Relaxed surfaces of AgBa4SnHgSb (R3m)

Miller indices refer to the conventional cell with roughly a = 5.9 Å, c = 28.9 Å. A slab's termination, or an adsorbate's site, needn't be the most stable one. Unless it was free, the lattice is the bulk crystal's, which may come from another functional.

A (0001) slab (2 Ag, 8 Ba, 2 Hg, 2 Sb and 2 Sn atoms), relaxed in r2SCAN+rVV10 with the first 8 atoms held:
16
Lattice="5.8681 0 0 -2.934 5.0819 0 0 0 33.6017" pbc="T T F"
Ag 2.934 1.694 12.424
Ba 0 3.388 13.673
Sb 0 0 14.986
Ba 2.934 1.694 16.058
Hg 0 3.388 17.544
Ba 0 0 18.601
Sn 2.934 1.694 19.675
Ba 0 3.388 21.079
Hg 0 0 8.052
Ba 2.934 1.694 8.873
Sn 0 3.388 10.091
Ba 0 0 11.466
Ag 0 0 22.1
Ba 2.934 1.694 23.208
Sb 0 3.388 24.764
Ba 0 0 25.582

A (11-20) slab (4 Ag, 16 Ba, 4 Hg, 4 Sb and 4 Sn atoms), relaxed in r2SCAN+rVV10:
32
Lattice="10.1638 0 0 3.3879 9.6439 0 0 0 24.6021" pbc="T T F"
Ba 3.362 6.178 7.704
Ba 10.236 3.563 7.766
Ba 6.805 8.724 7.928
Ba 6.747 1.186 7.999
Sb 3.411 2.611 8.029
Hg 7.005 5.104 8.072
Sn 10.103 7.12 8.093
Ag 10.141 0.011 8.171
Hg 11.764 5.143 10.55
Sn 5.054 7.319 10.626
Sb 8.473 2.575 10.708
Ag 8.459 9.605 10.752
Ba 1.696 1.322 10.914
Ba 5.064 3.695 10.9
Ba 11.829 8.628 10.916
Ba 8.427 6.157 11.052
Ba 3.345 6.157 13.55
Ba 6.778 1.322 13.688
Ba 10.146 3.695 13.702
Ba 6.747 8.628 13.686
Ag 3.378 9.605 13.85
Sb 3.391 2.575 13.894
Sn 10.135 7.319 13.976
Hg 6.682 5.143 14.052
Ag 5.059 0.011 16.431
Hg 1.923 5.104 16.53
Sn 5.021 7.12 16.509
Ba 1.665 1.186 16.604
Sb 8.493 2.611 16.573
Ba 11.887 8.724 16.674
Ba 5.154 3.563 16.836
Ba 8.444 6.178 16.898

A (0001) slab (4 Ag, 16 Ba, 4 Hg, 4 Sb and 4 Sn atoms), relaxed in r2SCAN+rVV10 with the first 18 atoms held:
32
Lattice="5.8681 0 0 0 10.1638 0 0 0 35.0878" pbc="T T F"
Ag 2.934 1.694 12.424
Ag 0 6.776 12.424
Ba 0 3.388 13.673
Ba 2.934 8.47 13.673
Sb 0 0 14.986
Sb 2.934 5.082 14.986
Ba 2.934 1.694 16.058
Ba 0 6.776 16.058
Hg 0 3.388 17.544
Hg 2.934 8.47 17.544
Ba 0 0 18.601
Ba 2.934 5.082 18.601
Sn 2.934 1.694 19.675
Sn 0 6.776 19.675
Ba 0 3.388 21.079
Ba 2.934 8.47 21.079
Ag 0 0 22.068
Ag 2.934 5.082 22.068
Hg 0 10.136 8.079
Ba 2.934 1.71 8.908
Ba 0 6.75 8.954
Sn 0 3.365 10.097
Sn 2.934 8.482 10.07
Ba 2.934 5.068 11.424
Ba 0 0.009 11.485
Ba 2.934 1.68 23.184
Ba 0 6.784 23.223
Sb 0 3.403 24.71
Sb 2.934 8.459 24.749
Ba 0 0.022 25.645
Ba 2.934 5.059 25.622
Hg 2.934 1.69 26.729

A (01-12) slab (6 Ag, 24 Ba, 6 Hg, 6 Sb and 6 Sn atoms), relaxed in r2SCAN+rVV10 with the first 20 atoms held:
48
Lattice="10.2217 0 0 0 11.7361 0 0 0 30.1839" pbc="T T F"
Ag 8.537 2.934 12.695
Ag 8.537 8.802 12.695
Hg 3.708 0 12.793
Hg 3.708 5.868 12.793
Ba 1.744 2.934 13.899
Ba 1.744 8.802 13.899
Ba 7.043 0 13.965
Ba 7.043 5.868 13.965
Sb 0.172 0 15.142
Sn 5.157 2.934 15.098
Sb 0.172 5.868 15.142
Sn 5.157 8.802 15.098
Ba 3.582 0 16.34
Ba 8.593 2.934 16.305
Ba 3.582 5.868 16.34
Ba 8.593 8.802 16.305
Ag 6.853 0 17.489
Ag 6.853 5.868 17.489
Hg 2.023 2.934 17.588
Hg 2.023 8.802 17.588
Hg 5.272 2.854 8.193
Hg 5.278 8.878 8.195
Ag 10.212 11.734 8.204
Ba 3.319 11.733 8.999
Ba 8.689 2.848 9.134
Ba 3.583 5.869 9.052
Ba 8.691 8.887 9.142
Sn 6.924 5.866 10.236
Sn 6.756 0 10.277
Sb 1.853 3.018 10.327
Sb 1.858 8.717 10.331
Ba 0.064 0 11.55
Ba 5.263 2.941 11.598
Ba 0.068 5.868 11.604
Ba 5.268 8.795 11.602
Ba 0.058 0.032 18.646
Ba 0.059 5.836 18.648
Ba 5.369 2.935 18.69
Ba 5.351 8.802 18.695
Sn 3.448 0.061 19.91
Sn 3.448 5.808 19.912
Sb 8.804 8.803 19.962
Sb 8.662 2.933 20.106
Ba 6.868 6.007 21.025
Ba 6.869 11.597 21.025
Ba 1.824 2.933 21.134
Ba 1.972 8.803 21.182
Ag 5.227 8.803 22.031

A (01-15) slab (3 Ag, 12 Ba, 3 Hg, 3 Sb and 3 Sn atoms), relaxed in r2SCAN+rVV10 with the first 8 atoms held:
24
Lattice="5.8681 0 0 2.934 12.8352 0 0 0 26.6797" pbc="T T F"
Hg 2.934 7.74 11.718
Ba 5.868 5.505 12.01
Sb 2.934 3.582 12.576
Ba 5.868 1.478 12.983
Ag 5.868 12.257 13.431
Ba 2.934 10.395 14.051
Sn 5.868 8.223 14.397
Ba 2.934 6.298 14.961
Hg 5.868 10.913 8.046
Ba 2.934 9.013 8.211
Sb 5.868 7.049 8.78
Ba 2.934 5.01 9.25
Ag 5.868 2.852 9.784
Ba 2.934 0.823 10.169
Sn 2.934 11.587 10.587
Ba 5.868 9.631 11.243
Hg 5.868 4.302 15.603
Ba 2.934 2.146 15.712
Sb 5.868 0.232 16.43
Ba 5.868 11.028 16.743
Ag 2.934 8.889 17.132
Ba 5.868 6.921 17.911
Sn 2.934 4.701 18.156
Ba 5.868 2.776 18.77

A (01-18) slab (4 Ag, 16 Ba, 4 Hg, 4 Sb and 4 Sn atoms), relaxed in r2SCAN+rVV10 with the first 16 atoms held:
32
Lattice="5.8681 0 0 0 16.6329 0 0 0 24.8823" pbc="T T F"
Ag 2.934 12.492 10.847
Ba 0 2.107 10.861
Sn 2.934 8.345 10.861
Ba 0 14.597 10.882
Sb 2.934 0.105 10.97
Ba 0 6.342 10.968
Ba 0 10.539 11.023
Hg 2.934 4.349 11.089
Sn 0 4.204 13.808
Ag 0 8.352 13.793
Ba 2.934 10.456 13.829
Ba 2.934 14.599 13.807
Ba 2.934 2.201 13.915
Sb 0 12.598 13.916
Hg 0 0.208 14.036
Ba 2.934 6.398 13.969
Ba 2.934 2.16 8.046
Ba 2.934 6.218 8.001
Ba 2.934 10.575 7.988
Ba 2.934 14.578 8.018
Sb 0 4.232 8.054
Sn 0 12.488 8.069
Ag 0 16.614 8.119
Hg 0 8.541 8.209
Ag 2.934 4.246 16.606
Ba 0 6.411 16.719
Ba 0 10.368 16.695
Sn 2.934 16.613 16.713
Sb 2.934 8.489 16.808
Hg 2.934 12.737 16.759
Ba 0 2.213 16.927
Ba 0 14.736 16.867
